Relaxed structures: I4/mmm Ba2HfS4(110) on I-42d CuInSe2(101)

2 cells of Ba2HfS4(110) on 3 of CuInSe2(101), with [1-10] along [11-1]; the film is strained by +2.1% and +0.7% in the plane and −1.0% along its normal. The learned potential PET-MAD placed the film on the substrate, for up to three pairs of terminations. DFT then relaxed up to 6 Å on each side of the interface, with the rest of the substrate held and the rest of the film rigid, and the same atoms of each slab alone.

The interface (28 Ba, 30 Cu, 14 Hf, 30 In, 56 S and 60 Se atoms), relaxed in r2SCAN+rVV10:
218
Lattice="-2.893 6.4874 0 -14.4651 -6.4874 0 0 0 64" pbc="T T F"
Se -12.857 -4.429 7.147
Se -9.964 2.059 7.147
Se -4.178 2.059 7.147
Cu -14.464 -5.808 7.921
Cu -11.571 0.68 7.921
Cu -5.785 0.68 7.921
Cu -14.17 -3.112 8.515
Cu -8.384 -3.112 8.515
Cu -5.491 3.376 8.515
Se -13.161 -0.758 8.694
Se -7.375 -0.758 8.694
Se -4.482 5.729 8.694
In -11.69 -5.101 9.339
In -8.797 1.387 9.339
In -3.011 1.387 9.339
Se -15.82 -3.203 10.153
Se -10.034 -3.203 10.153
Se -7.141 3.284 10.153
In -11.594 -1.179 10.742
In -5.808 -1.179 10.742
In -2.915 5.309 10.742
Se -13.01 -5.686 11.545
Se -10.117 0.802 11.545
Se -4.331 0.802 11.545
Cu -14.465 -3.834 12.037
Cu -8.679 -3.834 12.037
Cu -5.786 2.654 12.037
Se -13.193 -1.889 12.684
Se -7.407 -1.889 12.684
Se -4.514 4.598 12.684
Cu -14.465 0.055 13.331
Cu -8.679 0.055 13.331
Cu -2.893 0.055 13.331
Se -13.019 1.922 13.822
Se -7.233 1.922 13.822
Se -1.447 1.921 13.822
In -11.572 -2.544 14.626
In -5.786 -2.544 14.626
In -2.893 3.944 14.626
Se -15.737 -0.599 15.274
Se -9.951 -0.599 15.274
Se -4.165 -0.599 15.274
In -14.465 -5.142 15.921
In -11.572 1.345 15.921
In -5.786 1.345 15.921
Se -13.019 -3.12 16.725
Se -7.233 -3.12 16.725
Se -4.34 3.368 16.725
Cu -14.465 -1.253 17.216
Cu -8.679 -1.253 17.216
Cu -2.893 -1.253 17.216
Se -13.193 0.691 17.863
Se -7.407 0.691 17.863
Se -1.621 0.691 17.863
Cu -11.572 -3.852 18.51
Cu -8.679 2.635 18.51
Cu -2.893 2.635 18.51
Se -15.912 -1.986 19.001
Se -10.126 -1.986 19.001
Se -7.233 4.502 19.001
In -14.465 -6.451 19.805
In -11.572 0.037 19.805
In -5.786 0.037 19.805
Se -12.844 -4.506 20.452
Se -9.951 1.981 20.452
Se -4.165 1.981 20.452
In -14.465 -2.562 21.1
In -8.679 -2.562 21.1
In -5.786 3.926 21.1
Se -13.019 -0.54 21.904
Se -7.233 -0.54 21.904
Se -1.447 -0.54 21.904
Cu -11.572 -5.16 22.394
Cu -8.679 1.327 22.394
Cu -2.893 1.327 22.394
Se -10.3 -3.216 23.042
Se -7.407 3.271 23.042
Se -1.621 3.271 23.042
Cu -11.572 -1.272 23.689
Cu -5.786 -1.272 23.689
Cu -2.893 5.216 23.689
Se -15.912 0.595 24.18
Se -10.126 0.595 24.18
Se -4.34 0.595 24.18
In -14.465 -3.87 24.984
In -8.679 -3.87 24.984
In -5.786 2.617 24.984
Se -12.844 -1.926 25.631
Se -7.058 -1.926 25.631
Se -4.165 4.561 25.631
In -14.465 0.018 26.279
In -8.679 0.018 26.279
In -2.893 0.018 26.279
Se -10.129 -4.453 27.064
Se -7.227 2.03 27.123
Se -1.411 2.007 27.101
Cu -2.934 3.809 27.546
Cu -11.541 -2.563 27.562
Cu -5.752 -2.553 27.57
Se -16.118 -0.713 28.106
Se -10.303 -0.605 28.243
Se -4.511 -0.599 28.254
Cu -14.415 -5.246 28.867
Cu -11.615 1.313 28.879
Cu -5.938 1.234 29.052
Se -7.367 -3.215 29.258
Se -4.4 3.121 29.32
Se -12.916 -3.425 29.357
In -14.38 -1.32 29.912
In -8.664 -1.148 30.213
In -5.775 5.194 30.191
Se -12.842 0.548 30.8
Se -1.095 0.515 30.855
Se -7.165 0.749 31.092
In -2.593 2.626 31.082
In -8.896 2.684 31.357
In -11.464 -3.946 31.477
Se -15.62 -1.957 32.041
Se -4.504 -1.847 32.103
Se -10.27 -1.709 32.281
S -10.816 1.986 32.95
S -3.595 1.797 33.199
S -11.832 -4.316 33.966
Ba -13.232 -0.748 34.187
Ba -14.983 -5.014 34.323
Hf -9.322 -3.146 34.442
Ba -4.713 -0.578 35.007
Hf -3.943 3.354 35.012
S -7.454 -1.801 35.139
Ba -8.895 0.981 35.063
S -16.057 -2.171 35.212
S -6.316 2.597 35.274
S -4.673 5.585 35.888
S -10.735 -1.638 36.137
S -12.029 1.642 36.286
S -3.361 1.89 36.752
Hf -11.233 -0.059 38.02
Hf -2.368 0.045 38.111
Ba -7.631 -2.339 38.249
S -4.708 -1.11 38.235
S -8.873 0.996 38.181
S -14.536 -5.392 38.253
Ba -11.714 -4.137 38.258
Ba -16.244 -2.271 38.311
S -13.5 -0.992 38.34
Ba -6.063 2.348 38.362
S -10.393 -1.609 39.85
S -11.839 1.635 39.85
S -3.16 1.635 39.85
S -4.607 4.878 39.85
Ba -14.845 -5.553 41.573
S -12.022 -4.263 41.574
Hf -9.671 -3.23 41.573
S -15.996 -2.202 41.572
S -7.317 -2.202 41.572
Ba -13.175 -0.905 41.573
Ba -4.496 -0.905 41.573
Ba -9.059 0.934 41.573
S -6.236 2.224 41.574
Hf -3.885 3.258 41.573
S -10.392 -1.609 43.294
S -11.839 1.635 43.294
S -3.16 1.635 43.294
S -4.606 4.878 43.294
S -14.55 -5.446 45.017
Ba -11.729 -4.149 45.017
Ba -16.291 -2.31 45.017
Ba -7.612 -2.31 45.017
S -13.469 -1.02 45.018
S -4.79 -1.02 45.018
Hf -11.117 0.014 45.017
Hf -2.438 0.014 45.017
S -8.764 1.042 45.017
Ba -5.943 2.339 45.017
S -10.393 -1.609 46.739
S -11.839 1.635 46.739
S -3.16 1.635 46.739
S -4.607 4.878 46.739
Ba -14.845 -5.553 48.461
S -12.022 -4.263 48.463
Hf -9.671 -3.23 48.461
S -15.996 -2.202 48.461
S -7.317 -2.202 48.461
Ba -13.175 -0.905 48.461
Ba -4.496 -0.905 48.461
Ba -9.059 0.934 48.461
S -6.236 2.224 48.463
Hf -3.885 3.258 48.461
S -10.392 -1.609 50.183
S -11.839 1.635 50.183
S -3.16 1.635 50.183
S -4.606 4.878 50.183
S -14.549 -5.418 51.878
Ba -11.754 -4.054 51.863
Ba -16.347 -2.224 51.868
Ba -7.668 -2.224 51.868
S -13.473 -1.037 51.878
S -4.794 -1.038 51.878
Hf -11.099 -0.029 51.936
Hf -2.42 -0.029 51.936
S -8.763 1.069 51.878
Ba -5.968 2.433 51.863
S -11.921 1.818 53.411
S -3.242 1.818 53.411
S -10.482 -1.403 53.864
S -4.696 5.085 53.864
Ba -14.83 -5.372 55.134
Ba -13.317 -0.8 55.132
Ba -4.638 -0.8 55.132
Ba -9.044 1.116 55.134
S -12.001 -4.056 55.286
S -16.181 -2.042 55.29
S -7.502 -2.042 55.29
S -6.215 2.431 55.286
Hf -9.568 -3.465 55.376
Hf -3.782 3.022 55.376
S -11.707 1.344 56.858
S -3.028 1.344 56.858

The strained slab of I4/mmm Ba2HfS4(110) alone (28 Ba, 14 Hf and 56 S atoms), relaxed in r2SCAN+rVV10:
98
Lattice="-2.893 6.4874 0 -14.4651 -6.4874 0 0 0 38.4" pbc="T T F"
S -11.705 1.341 7.361
S -3.015 1.346 7.362
Hf -9.553 -3.469 8.838
Hf -3.762 3.022 8.838
S -12.007 -4.013 8.947
S -16.168 -2.023 8.952
S -7.481 -2.045 8.956
S -6.21 2.454 8.951
Ba -14.815 -5.37 9.076
Ba -13.291 -0.815 9.079
Ba -4.621 -0.798 9.079
Ba -9.035 1.134 9.076
S -10.453 -1.395 10.366
S -4.682 5.087 10.366
S -11.916 1.798 10.793
S -3.22 1.805 10.793
S -14.536 -5.413 12.345
Ba -11.748 -4.048 12.348
Ba -16.323 -2.223 12.344
Ba -7.644 -2.23 12.342
S -13.451 -1.04 12.348
S -4.778 -1.029 12.348
Hf -11.081 -0.024 12.282
Hf -2.404 -0.025 12.282
S -8.755 1.088 12.344
Ba -5.958 2.436 12.346
S -10.373 -1.61 14.031
S -11.819 1.633 14.031
S -3.14 1.633 14.031
S -4.587 4.877 14.031
Ba -14.825 -5.555 15.753
S -12.002 -4.265 15.755
Hf -9.651 -3.231 15.753
S -15.976 -2.203 15.753
S -7.297 -2.203 15.753
Ba -13.156 -0.906 15.753
Ba -4.476 -0.906 15.753
Ba -9.039 0.933 15.753
S -6.216 2.223 15.755
Hf -3.865 3.257 15.753
S -10.373 -1.61 17.475
S -11.82 1.633 17.475
S -3.141 1.633 17.475
S -4.587 4.877 17.475
S -14.53 -5.447 19.197
Ba -11.709 -4.15 19.197
Ba -16.272 -2.311 19.197
Ba -7.592 -2.311 19.197
S -13.449 -1.021 19.199
S -4.77 -1.021 19.199
Hf -11.097 0.013 19.197
Hf -2.418 0.013 19.197
S -8.744 1.04 19.197
Ba -5.923 2.338 19.197
S -10.373 -1.61 20.919
S -11.819 1.633 20.919
S -3.14 1.633 20.919
S -4.587 4.877 20.919
Ba -14.825 -5.555 22.642
S -12.002 -4.265 22.643
Hf -9.651 -3.231 22.642
S -15.976 -2.203 22.641
S -7.297 -2.203 22.641
Ba -13.156 -0.906 22.642
Ba -4.476 -0.906 22.642
Ba -9.039 0.933 22.642
S -6.216 2.223 22.643
Hf -3.865 3.257 22.642
S -10.373 -1.61 24.363
S -11.82 1.633 24.363
S -3.141 1.633 24.363
S -4.587 4.877 24.363
Ba -11.735 -4.055 26.043
Ba -16.327 -2.225 26.049
Ba -7.648 -2.225 26.049
Ba -5.949 2.432 26.043
S -14.53 -5.419 26.058
S -13.454 -1.039 26.058
S -4.775 -1.039 26.058
Hf -11.08 -0.03 26.116
Hf -2.401 -0.03 26.116
S -8.744 1.068 26.058
S -11.901 1.817 27.591
S -3.222 1.817 27.591
S -10.462 -1.404 28.045
S -4.676 5.084 28.045
Ba -14.811 -5.373 29.314
Ba -13.298 -0.801 29.312
Ba -4.619 -0.801 29.312
Ba -9.025 1.115 29.314
S -11.981 -4.057 29.467
S -16.162 -2.044 29.47
S -7.483 -2.044 29.47
S -6.195 2.43 29.467
Hf -9.548 -3.467 29.557
Hf -3.762 3.021 29.557
S -11.688 1.343 31.038
S -3.009 1.343 31.038

The interface (28 Ba, 30 Cu, 14 Hf, 30 In, 56 S and 60 Se atoms), relaxed in r2SCAN+rVV10:
218
Lattice="-2.893 6.4874 0 -14.4651 -6.4874 0 0 0 64" pbc="T T F"
Se -13.08 -0.687 7.205
Se -7.294 -0.687 7.205
Se -4.401 5.8 7.205
Se -15.65 -3.128 8.373
Se -9.864 -3.128 8.373
Se -6.971 3.359 8.373
In -14.028 1.174 8.581
In -8.242 1.174 8.581
In -2.456 1.174 8.581
In -11.549 -1.331 9.147
In -5.763 -1.331 9.147
In -2.87 5.156 9.147
Se -13.145 -5.708 10.108
Se -10.252 0.78 10.108
Se -4.466 0.78 10.108
Cu -14.609 -3.773 10.43
Cu -8.823 -3.773 10.43
Cu -5.93 2.715 10.43
Se -13.173 -1.92 11.143
Se -7.387 -1.92 11.143
Se -4.494 4.567 11.143
Cu -14.447 0.029 11.771
Cu -8.661 0.029 11.771
Cu -2.875 0.029 11.771
Se -13.031 1.921 12.299
Se -7.245 1.921 12.299
Se -1.458 1.921 12.299
In -11.572 -2.544 13.094
In -5.786 -2.544 13.094
In -2.893 3.944 13.094
Se -15.737 -0.599 13.741
Se -9.951 -0.599 13.741
Se -4.165 -0.599 13.741
In -14.465 -5.142 14.388
In -11.572 1.345 14.388
In -5.786 1.345 14.388
Se -13.019 -3.12 15.192
Se -7.233 -3.12 15.192
Se -4.34 3.368 15.192
Cu -14.465 -1.253 15.683
Cu -8.679 -1.253 15.683
Cu -2.893 -1.253 15.683
Se -13.193 0.691 16.331
Se -7.407 0.691 16.331
Se -1.621 0.691 16.331
Cu -11.572 -3.852 16.978
Cu -8.679 2.635 16.978
Cu -2.893 2.635 16.978
Se -15.912 -1.986 17.469
Se -10.126 -1.986 17.469
Se -7.233 4.502 17.469
In -14.465 -6.451 18.273
In -11.572 0.037 18.273
In -5.786 0.037 18.273
Se -12.844 -4.506 18.92
Se -9.951 1.981 18.92
Se -4.165 1.981 18.92
In -14.465 -2.562 19.567
In -8.679 -2.562 19.567
In -5.786 3.926 19.567
Se -13.019 -0.54 20.371
Se -7.233 -0.54 20.371
Se -1.447 -0.54 20.371
Cu -11.572 -5.16 20.862
Cu -8.679 1.327 20.862
Cu -2.893 1.327 20.862
Se -10.3 -3.216 21.509
Se -7.407 3.271 21.509
Se -1.621 3.271 21.509
Cu -11.572 -1.272 22.157
Cu -5.786 -1.272 22.157
Cu -2.893 5.216 22.157
Se -15.912 0.595 22.648
Se -10.126 0.595 22.648
Se -4.34 0.595 22.648
In -14.465 -3.87 23.451
In -8.679 -3.87 23.451
In -5.786 2.617 23.451
Se -12.844 -1.926 24.099
Se -7.058 -1.926 24.099
Se -4.165 4.561 24.099
In -14.465 0.018 24.746
In -8.679 0.018 24.746
In -2.893 0.018 24.746
Se -10.126 -4.447 25.55
Se -7.233 2.041 25.55
Se -1.447 2.041 25.55
Cu -11.572 -2.58 26.041
Cu -5.786 -2.58 26.041
Cu -2.893 3.907 26.041
Se -16.086 -0.636 26.688
Se -10.3 -0.636 26.688
Se -4.514 -0.636 26.688
Cu -11.638 1.237 27.328
Cu -5.772 1.33 27.337
Cu -14.505 -5.201 27.405
Se -10.228 3.144 27.681
Se -13.022 -3.34 27.86
Se -4.224 3.111 27.892
In -5.638 5.199 28.496
In -8.659 -1.313 28.582
In -14.491 -1.336 28.677
Se -7.164 0.722 29.218
Se -12.849 0.591 29.268
Se -1.233 0.66 29.461
In -8.919 2.543 29.823
In -11.484 -3.891 29.92
Se -4.588 -1.787 30.219
In -2.983 2.576 30.167
Se -10.152 -1.769 30.638
Cu -5.457 0.36 30.803
Se -15.775 -2.003 30.952
Cu -16.815 0.154 30.966
Cu -11.638 0.073 31.299
Se -10.317 1.987 31.863
Cu -6.085 3.91 31.944
Se -12.609 -4.684 32.12
Se -4.665 2.107 32.133
Cu -8.985 -2.84 32.413
Cu -14.056 -2.775 32.482
S -12.727 -0.941 33.001
S -3.997 -1.079 33.33
Hf -11.98 -2.798 34.425
S -9.489 -2.178 34.462
Hf -5.994 3.624 34.687
S -14.318 -3.668 34.839
Ba -15.39 -0.637 34.769
Ba -2.384 1.109 34.831
Ba -11.034 1.165 34.829
Ba -6.647 -0.776 34.897
S -8.092 2.232 34.894
S -3.683 4.601 34.904
S -11.105 -4.669 36.135
S -5.081 1.71 36.169
S -12.302 -1.374 36.411
S -3.801 -1.55 36.595
Hf -13.251 0.31 38
Ba -13.822 -3.822 38.108
S -15.525 -0.804 38.081
S -6.936 -0.726 38.117
Hf -4.516 0.288 38.065
S -10.933 1.426 38.111
Ba -8.005 2.504 38.141
Ba -3.912 4.404 38.134
Ba -9.705 -2.136 38.165
S -2.152 1.292 38.153
S -11.057 -4.585 39.797
S -12.504 -1.341 39.797
S -3.825 -1.341 39.797
S -5.271 1.903 39.797
S -14.133 -3.992 41.519
Hf -11.779 -2.964 41.52
S -9.428 -1.93 41.521
Ba -15.284 -0.64 41.52
Ba -6.605 -0.64 41.52
Ba -11.168 1.199 41.52
Ba -2.489 1.199 41.52
S -8.347 2.496 41.519
Hf -5.993 3.523 41.52
S -3.642 4.557 41.521
S -11.058 -4.585 43.241
S -12.503 -1.341 43.241
S -3.824 -1.341 43.241
S -5.272 1.903 43.241
Ba -13.838 -3.884 44.964
Ba -9.721 -2.045 44.964
S -15.579 -0.748 44.964
S -6.9 -0.748 44.964
Hf -13.226 0.28 44.964
Hf -4.547 0.28 44.964
S -10.874 1.313 44.965
S -2.195 1.313 44.965
Ba -8.052 2.603 44.964
Ba -3.935 4.442 44.964
S -11.057 -4.585 46.685
S -12.504 -1.341 46.685
S -3.825 -1.341 46.685
S -5.271 1.903 46.685
S -14.133 -3.992 48.408
Hf -11.779 -2.964 48.408
S -9.428 -1.93 48.409
Ba -15.284 -0.64 48.408
Ba -6.605 -0.64 48.408
Ba -11.168 1.199 48.408
Ba -2.489 1.199 48.408
S -8.347 2.496 48.408
Hf -5.993 3.523 48.408
S -3.642 4.557 48.409
S -11.058 -4.585 50.13
S -12.503 -1.341 50.13
S -3.824 -1.341 50.13
S -5.272 1.903 50.13
Ba -13.782 -3.97 51.815
Ba -9.696 -2.14 51.81
S -15.58 -0.776 51.825
S -6.901 -0.776 51.825
S -10.87 1.331 51.825
S -2.19 1.331 51.825
Ba -7.996 2.518 51.815
Ba -3.909 4.348 51.81
Hf -13.243 0.323 51.883
Hf -4.564 0.323 51.883
S -12.422 -1.524 53.357
S -3.743 -1.524 53.357
S -10.968 -4.791 53.811
S -5.182 1.696 53.811
Ba -15.299 -0.822 55.081
Ba -6.62 -0.822 55.081
Ba -11.026 1.093 55.079
Ba -2.346 1.093 55.079
S -13.948 -4.151 55.236
S -9.449 -2.138 55.233
S -8.162 2.336 55.236
S -3.663 4.35 55.233
Hf -11.882 -2.728 55.323
Hf -6.096 3.759 55.323
S -12.636 -1.05 56.805
S -3.956 -1.05 56.805
